Relaxed point defects in Hf2N2S (P-3m1)

Each is one defect in a periodic cell, named by the atoms that it adds and removes. Nearby atoms may have rearranged, and its site needn't be the most stable one. Unless it was free, the lattice is the bulk crystal's, which may come from another functional.

Hf in place of one S atom (Hf25N24S11, charge +5, atomic moments summing to 0.9 μB), loosely relaxed in r2SCAN:
60
Lattice="7.1577 0 -6.4179 -3.5789 6.1988 -6.4179 3.5789 6.1988 6.4179" pbc="T T T"
N 5.355 5.065 -8.75
N 3.647 8.358 -8.738
N 1.745 5.212 -8.49
Hf 5.349 7.158 -8.374
Hf 1.868 7.359 -8.183
Hf 3.564 4.171 -8.136
S 5.436 3.061 -6.387
S -0.112 6.159 -6.397
S 3.627 6.204 -6.399
S 5.228 9.027 -6.419
Hf 6.349 11.043 -6.408
Hf -0.044 8.134 -4.671
Hf 3.683 2.159 -4.488
Hf 1.822 5.117 -4.503
Hf 5.427 5.243 -4.474
Hf 3.509 8.265 -4.451
Hf 7.105 8.302 -4.512
Hf 7.191 2.198 -4.408
Hf -1.717 5.099 -4.408
N 6.993 10.55 -4.306
N -1.908 7.134 -4.166
N 1.762 7.17 -4.119
N 5.464 1.117 -3.993
N 0.043 4.028 -4.044
N 3.661 4.195 -4.05
N 7.286 4.279 -4.005
N 5.341 7.296 -4.038
N 3.503 10.319 -3.959
Hf 5.171 11.501 -4.043
N -0.064 8.126 -2.505
N 7.132 8.404 -2.39
Hf 0.153 10.164 -2.369
N 1.762 11.413 -2.366
N 0.05 1.95 -2.303
N 3.678 2.131 -2.325
N 1.798 5.114 -2.344
N 5.439 5.249 -2.299
N 3.481 8.261 -2.292
N 9.237 5.199 -2.106
Hf 1.92 1.063 -1.997
Hf 1.729 7.149 -1.96
Hf 8.918 7.332 -2.033
Hf 0.037 4.066 -1.876
Hf 3.637 4.182 -1.891
Hf 7.208 4.207 -1.887
Hf 5.327 7.312 -1.921
Hf 3.499 10.303 -1.776
S 1.76 3.058 -0.018
S 5.45 3.153 -0.012
S 7.547 6.132 0.036
S 0.013 6.23 -0.015
S 3.624 6.272 -0.005
S 5.373 9.253 0.034
S 1.482 9.528 -0.039
Hf 1.829 5.216 1.727
Hf 5.413 5.193 1.815
Hf 3.665 8.207 1.929
N 3.602 4.087 2.078
N 5.507 7.244 2.313
N 1.769 7.254 2.308

Hf in place of one S atom (Hf25N24S11, charge -1, atomic moments summing to 0.7 μB), loosely relaxed in r2SCAN:
60
Lattice="7.1577 0 -6.4179 -3.5789 6.1988 -6.4179 3.5789 6.1988 6.4179" pbc="T T T"
N 1.788 5.168 -8.73
N 3.557 8.238 -8.748
N 5.383 5.215 -8.563
Hf 3.59 4.147 -8.333
Hf 1.762 7.242 -8.327
Hf 5.374 7.303 -8.243
S 5.483 9.458 -6.454
S 1.799 3.118 -6.416
S 5.335 3.063 -6.416
S -0.195 6.164 -6.36
S 3.539 6.233 -6.379
S 7.157 6.229 -6.389
S 1.795 9.283 -6.435
Hf 7.155 1.971 -4.545
Hf 3.55 2.064 -4.492
Hf 1.817 5.158 -4.476
Hf 5.337 5.165 -4.539
Hf 0.028 8.264 -4.531
Hf 3.586 8.285 -4.496
Hf 7.204 8.299 -4.492
Hf 5.333 11.427 -4.474
Hf -1.606 5.304 -4.21
N 7.269 10.418 -4.168
N 5.323 1.056 -4.051
N 3.57 4.123 -4.063
N 7.066 4.071 -4.137
N 1.809 7.228 -4.08
N 5.39 7.258 -4.099
N 0.084 4.116 -3.98
N -1.738 7.36 -3.952
N 3.523 10.346 -4.043
N 8.746 5.173 -2.49
N 5.33 5.199 -2.378
N 0.043 8.239 -2.355
N 3.604 8.274 -2.365
N 7.173 8.3 -2.368
N -0.036 2.093 -2.32
N 3.56 2.074 -2.334
N 1.811 5.177 -2.312
Hf -0.243 10.284 -2.196
N 1.661 11.292 -2.215
Hf 7.067 4.117 -1.986
Hf 1.72 1.058 -1.91
Hf 3.576 4.134 -1.889
Hf 1.819 7.242 -1.901
Hf 8.983 7.176 -1.878
Hf 5.391 7.257 -1.935
Hf 3.541 10.327 -1.902
Hf 0.036 4.117 -1.819
S 1.753 3.057 -0.014
S 3.61 6.191 -0.031
S 7.148 6.193 0.001
S 1.936 9.107 0.027
Hf 0.63 11.292 0.018
Hf 1.679 5.181 1.815
Hf 5.33 5.176 1.916
Hf 3.57 8.273 1.932
N 3.52 4.164 2.159
N 1.802 7.222 2.352
N 5.338 7.209 2.36

Hf in place of one S atom (Hf25N24S11, charge -3, atomic moments summing to 0.7 μB), loosely relaxed in r2SCAN:
60
Lattice="7.1577 0 -6.4179 -3.5789 6.1988 -6.4179 3.5789 6.1988 6.4179" pbc="T T T"
N 1.8 5.114 -8.741
N 3.472 8.175 -8.743
N 5.406 5.244 -8.59
Hf 3.618 4.16 -8.366
Hf 1.694 7.19 -8.341
Hf 5.381 7.409 -8.288
S 1.804 3.113 -6.399
S 5.33 3.083 -6.426
S -0.153 6.163 -6.37
S 3.556 6.222 -6.381
S 7.159 6.228 -6.382
S 1.79 9.271 -6.437
S 5.451 9.447 -6.44
Hf 7.167 1.974 -4.512
Hf 3.538 2.055 -4.481
Hf 1.829 5.164 -4.491
Hf 5.341 5.154 -4.533
Hf 0.029 8.288 -4.497
Hf 3.605 8.276 -4.503
Hf 7.205 8.289 -4.492
Hf 5.307 11.419 -4.472
Hf -1.61 5.298 -4.23
N 7.262 10.404 -4.186
N 5.313 1.043 -4.069
N 3.573 4.123 -4.062
N 7.052 4.064 -4.148
N 1.833 7.226 -4.089
N 5.402 7.232 -4.094
N 3.502 10.307 -4.051
N 0.092 4.135 -3.981
N -1.731 7.326 -4.001
N 8.707 5.275 -2.476
N 5.358 5.177 -2.376
N 3.646 8.272 -2.363
N 7.171 8.307 -2.373
N -0.025 2.118 -2.316
N 3.533 2.108 -2.332
N 1.828 5.18 -2.316
N 0.132 8.224 -2.343
Hf -0.371 10.261 -2.192
N 1.623 11.305 -2.205
Hf 7.125 4.051 -2.001
Hf 1.722 1.04 -1.9
Hf 3.599 4.136 -1.89
Hf 1.863 7.235 -1.911
Hf 5.41 7.235 -1.934
Hf 8.987 7.214 -1.854
Hf 3.53 10.336 -1.91
Hf 0.044 4.146 -1.829
S 1.745 3.066 0.001
S 3.624 6.19 -0.037
S 7.144 6.21 0.025
S 1.953 9.105 0.026
Hf 0.581 11.24 0.005
Hf 1.667 5.179 1.835
Hf 3.572 8.293 1.94
Hf 5.33 5.192 1.994
N 3.52 4.191 2.165
N 1.816 7.249 2.344
N 5.316 7.239 2.375

One N vacancy (Hf48N47S24, charge +3), relaxed in r2SCAN:
119
Lattice="10.7366 6.1988 0 0 12.3975 0 0 0 12.8359" pbc="T T T"
S 7.21 6.23 0.036
S 10.735 12.336 0.036
S 3.524 12.427 0.038
Hf -0.001 2.066 1.608
Hf 1.78 5.156 1.919
Hf 5.353 5.157 1.878
Hf 8.947 5.179 1.92
Hf 0.001 8.281 1.878
Hf 3.579 8.264 1.862
Hf 7.169 8.259 1.919
Hf 1.788 11.376 1.918
Hf 5.382 11.354 1.879
Hf 8.959 11.356 1.919
Hf 3.567 14.455 1.919
Hf 7.158 14.462 1.864
N 3.543 4.11 2.346
N 7.145 4.135 2.321
N 1.78 7.239 2.32
N 5.365 7.22 2.321
N 3.589 10.333 2.321
N 7.194 10.311 2.346
N 5.371 13.418 2.321
N 8.955 13.439 2.321
N 10.734 16.571 2.346
N 1.626 1.125 2.499
N -0.001 3.948 2.498
N 9.104 7.326 2.499
N 5.332 5.144 4.043
N 0 8.305 4.043
N 3.578 8.265 4.033
N 5.402 11.344 4.044
N 7.157 14.463 4.034
N 8.885 5.129 4.055
N 1.791 5.236 4.055
N 7.093 8.231 4.056
N 1.849 11.327 4.056
N 8.944 11.436 4.056
N 3.64 14.428 4.055
Hf 3.563 4.124 4.499
Hf 5.314 7.204 4.484
Hf 1.79 7.29 4.484
Hf 3.626 10.299 4.484
Hf 7.169 10.324 4.5
Hf 5.419 13.404 4.486
Hf 8.943 13.49 4.485
Hf 7.107 16.498 4.485
Hf 10.735 16.546 4.499
Hf 8.747 7.118 4.586
Hf 10.734 10.559 4.586
Hf 1.986 13.316 4.586
S 1.674 3.032 6.185
S 10.735 6.33 6.185
S 9.059 9.233 6.189
S 5.342 3.083 6.407
S 0 6.249 6.401
S 3.552 6.185 6.408
S 7.112 6.173 6.402
S 1.788 9.327 6.408
S 5.391 9.283 6.409
S 3.62 12.372 6.403
S 7.181 12.384 6.408
S 8.945 15.526 6.407
Hf -0.001 2.065 8.305
Hf 5.338 5.147 8.316
Hf 1.785 5.201 8.323
Hf 8.912 5.151 8.322
Hf 7.129 8.242 8.323
Hf 0.001 8.299 8.316
Hf 3.579 8.264 8.311
Hf 1.824 11.35 8.323
Hf 5.398 11.346 8.316
Hf 8.953 11.4 8.322
Hf 3.608 14.439 8.323
Hf 7.158 14.462 8.311
N 1.786 1.033 8.701
N -0.001 4.131 8.701
N 3.535 4.106 8.725
N 8.946 7.232 8.702
N 7.199 10.307 8.726
N 10.735 16.58 8.725
N 7.134 4.13 8.758
N 5.355 7.212 8.759
N 1.779 7.252 8.759
N 3.601 10.328 8.759
N 5.381 13.411 8.759
N 8.957 13.451 8.758
N 10.735 8.264 10.449
N 1.778 5.176 10.464
N 5.348 5.153 10.48
N 8.93 5.169 10.463
N 7.152 8.249 10.464
N 0 8.287 10.479
N 3.578 8.264 10.478
N 1.804 11.368 10.464
N 5.386 11.352 10.479
N 8.958 11.376 10.463
N 3.582 14.446 10.463
N 7.158 14.463 10.477
Hf 3.566 4.125 10.908
Hf 7.144 4.126 10.922
Hf 1.788 7.245 10.922
Hf 5.354 7.225 10.923
Hf 8.941 7.23 10.885
Hf 3.588 10.323 10.923
Hf 7.167 10.325 10.908
Hf 10.735 10.335 10.885
Hf 1.79 13.428 10.885
Hf 5.378 13.424 10.922
Hf 8.946 13.444 10.922
Hf 10.734 16.543 10.907
S 1.799 3.104 12.801
S 5.347 3.094 12.824
S 3.566 6.182 12.825
S 1.781 9.317 12.825
S 5.388 9.295 12.825
S 8.936 9.305 12.8
S -0.001 12.386 12.8
S 7.17 12.382 12.825
S 8.953 15.515 12.825

One N vacancy (Hf48N47S24, charge +2, atomic moments summing to 0.5 μB), relaxed in r2SCAN:
119
Lattice="10.7366 6.1988 0 0 12.3975 0 0 0 12.8359" pbc="T T T"
S 3.569 6.188 -0.001
S 7.193 6.218 0.029
S 1.785 9.31 -0.001
S 5.38 9.294 0
S 3.543 12.417 0.028
S 10.735 12.356 0.029
Hf -0.001 2.065 1.679
Hf 3.565 2.06 1.92
Hf 1.775 5.154 1.922
Hf 5.359 5.155 1.891
Hf 8.95 5.178 1.92
Hf 3.579 8.264 1.886
Hf 7.173 8.256 1.922
Hf 1.789 11.381 1.921
Hf 5.381 11.359 1.891
Hf 8.957 11.354 1.92
Hf 7.158 14.462 1.879
Hf 10.734 14.476 1.891
N 7.155 4.135 2.333
N 1.781 7.232 2.336
N 5.37 7.223 2.337
N 3.583 10.337 2.336
N 5.365 13.425 2.333
N 8.951 13.431 2.334
N 3.552 4.118 2.352
N 7.182 10.314 2.352
N 0.001 10.36 2.351
N 1.668 1.103 2.451
N 9.067 7.3 2.451
N 10.733 10.191 2.451
N 7.157 14.463 4.045
N 1.777 5.2 4.067
N 5.345 5.153 4.054
N 8.912 5.156 4.065
N 7.13 8.237 4.067
N 0.001 8.29 4.054
N 3.578 8.264 4.05
N 5.389 11.35 4.055
N 1.825 11.356 4.066
N 8.955 11.399 4.066
N 3.603 14.438 4.065
Hf 3.564 4.127 4.506
Hf 7.129 4.117 4.495
Hf 5.338 7.217 4.498
Hf 1.788 7.263 4.498
Hf 0 10.345 4.506
Hf 3.604 10.314 4.498
Hf 7.166 10.322 4.507
Hf 5.393 13.414 4.495
Hf 8.946 13.462 4.495
Hf 8.848 7.174 4.562
Hf 10.733 10.444 4.562
Hf 1.887 13.374 4.562
S 0 0.082 6.29
S 1.717 3.058 6.29
S 9.018 9.256 6.29
S 5.352 3.09 6.406
S 3.563 6.188 6.411
S 7.138 6.186 6.407
S 1.786 9.316 6.411
S 5.384 9.29 6.412
S 3.595 12.387 6.407
S 7.171 12.389 6.408
S 10.735 12.419 6.407
S 8.946 15.513 6.407
Hf 0 2.065 8.315
Hf 1.786 5.186 8.323
Hf 5.351 5.154 8.322
Hf 8.927 5.157 8.322
Hf 7.14 8.25 8.324
Hf 0.001 8.284 8.322
Hf 3.58 8.264 8.319
Hf 1.811 11.355 8.323
Hf 5.386 11.353 8.323
Hf 8.951 11.385 8.323
Hf 3.596 14.448 8.322
Hf 7.158 14.462 8.318
N 1.788 1.032 8.73
N -0.001 4.131 8.73
N 3.554 4.117 8.741
N 8.946 7.232 8.73
N 7.182 10.316 8.743
N 10.735 16.557 8.742
N 7.144 4.131 8.759
N 1.783 7.243 8.761
N 5.36 7.22 8.761
N 3.591 10.33 8.761
N 5.375 13.419 8.759
N 8.952 13.441 8.76
N -0.001 2.065 10.467
N 1.783 5.172 10.474
N 5.357 5.158 10.484
N 8.937 5.166 10.473
N -0.001 8.276 10.484
N 3.578 8.264 10.483
N 7.154 8.255 10.475
N 1.798 11.365 10.474
N 5.378 11.357 10.484
N 8.953 11.371 10.473
N 3.581 14.454 10.473
N 7.157 14.463 10.48
Hf 3.571 4.128 10.915
Hf 7.15 4.127 10.924
Hf 1.788 7.239 10.925
Hf 5.359 7.228 10.925
Hf 8.943 7.23 10.899
Hf 3.583 10.326 10.924
Hf 7.162 10.327 10.915
Hf 10.734 10.334 10.899
Hf 1.79 13.429 10.899
Hf 5.374 13.428 10.924
Hf 8.944 13.439 10.924
Hf 10.734 16.537 10.915
S 1.791 3.1 12.814
S 5.354 3.096 12.83
S 8.943 9.299 12.814
S 0.001 12.393 12.814
S 7.165 12.386 12.83
S 8.951 15.509 12.83

One Hf vacancy (Hf47N48S24, charge -4), relaxed in r2SCAN:
119
Lattice="10.7366 6.1988 0 0 12.3975 0 0 0 12.8359" pbc="T T T"
Hf 3.558 2.066 1.886
Hf 1.778 5.15 1.885
Hf 5.386 5.179 1.897
Hf 8.956 5.187 1.885
Hf 0 8.247 1.897
Hf 3.58 8.266 1.884
Hf 7.182 8.263 1.884
Hf 8.963 11.348 1.885
Hf 1.781 11.386 1.885
Hf 5.352 11.375 1.896
Hf 7.159 14.466 1.885
N 3.618 4.158 2.327
N 0.002 4.347 2.346
N 8.766 7.127 2.345
N 1.8 7.237 2.323
N 5.361 7.246 2.323
N -0.001 10.289 2.327
N 3.574 10.322 2.322
N 7.12 10.355 2.326
N 1.979 13.324 2.349
N 5.377 13.441 2.323
N 8.934 13.433 2.323
N 7.161 16.521 2.323
N 3.599 2.118 4.071
N 1.84 5.16 4.07
N 5.407 5.191 4.055
N 3.579 8.266 4.054
N 7.143 8.313 4.069
N 1.756 11.326 4.07
N 5.331 11.387 4.053
N 8.899 11.356 4.069
N 10.734 14.421 4.055
N 7.158 14.466 4.055
N 8.979 17.526 4.07
N 0.004 2.067 4.203
Hf 1.761 1.053 4.387
Hf 0.001 4.098 4.383
Hf 8.98 7.251 4.382
Hf 3.607 4.153 4.482
Hf 1.796 7.208 4.48
Hf 5.387 7.257 4.481
Hf 3.551 10.339 4.479
Hf 7.129 10.349 4.48
Hf 8.936 13.405 4.481
Hf 5.35 13.453 4.48
Hf 7.184 16.538 4.481
Hf 10.735 16.499 4.481
S 0.001 6.202 6.407
S 3.595 6.212 6.407
S 7.158 6.199 6.408
S 1.792 9.281 6.406
S 5.352 9.307 6.405
S 3.581 12.398 6.406
S 7.144 12.41 6.406
S 5.388 15.507 6.407
S 8.947 15.48 6.407
S 1.824 3.12 6.458
S 8.918 9.318 6.459
S 0.002 12.362 6.459
Hf 0.003 2.067 8.3
Hf 3.568 2.072 8.304
Hf 1.788 5.154 8.304
Hf 5.372 5.168 8.305
Hf 8.959 5.176 8.304
Hf 0.002 8.265 8.305
Hf 3.581 8.266 8.3
Hf 7.174 8.269 8.303
Hf 1.782 11.375 8.304
Hf 5.37 11.366 8.305
Hf 8.953 11.352 8.303
Hf 7.16 14.465 8.301
N 7.159 4.134 8.738
N 1.791 7.234 8.737
N 5.369 7.235 8.736
N 3.579 10.332 8.736
N 5.37 13.433 8.737
N 8.947 13.432 8.737
N 1.788 1.037 8.767
N 0.002 4.131 8.767
N 3.583 4.137 8.753
N 8.951 7.235 8.767
N 0.001 10.329 8.753
N 7.155 10.335 8.751
N 3.579 8.267 10.449
N 7.158 14.466 10.45
N 0.001 2.068 10.468
N 1.786 5.179 10.455
N 5.367 5.167 10.455
N 8.936 5.166 10.456
N 0 8.269 10.455
N 7.152 8.258 10.454
N 1.802 11.365 10.455
N 5.371 11.365 10.454
N 8.952 11.376 10.454
N 3.587 14.457 10.455
Hf 1.78 1.041 10.946
Hf 0 4.125 10.945
Hf 3.561 4.125 10.925
Hf 7.153 4.138 10.899
Hf 1.784 7.237 10.898
Hf 5.368 7.231 10.898
Hf 8.956 7.24 10.945
Hf 3.582 10.336 10.898
Hf 7.175 10.323 10.924
Hf -0.001 10.354 10.925
Hf 5.367 13.428 10.898
Hf 8.95 13.434 10.898
S 1.872 3.148 12.748
S 8.866 9.348 12.747
S 0 12.305 12.748
S 0 6.229 12.772
S 3.596 6.222 12.792
S 7.133 6.188 12.773
S 1.798 9.275 12.791
S 5.342 9.304 12.789
S 3.605 12.384 12.772
S 7.142 12.42 12.791
S 5.395 15.504 12.793
S 8.937 15.474 12.793
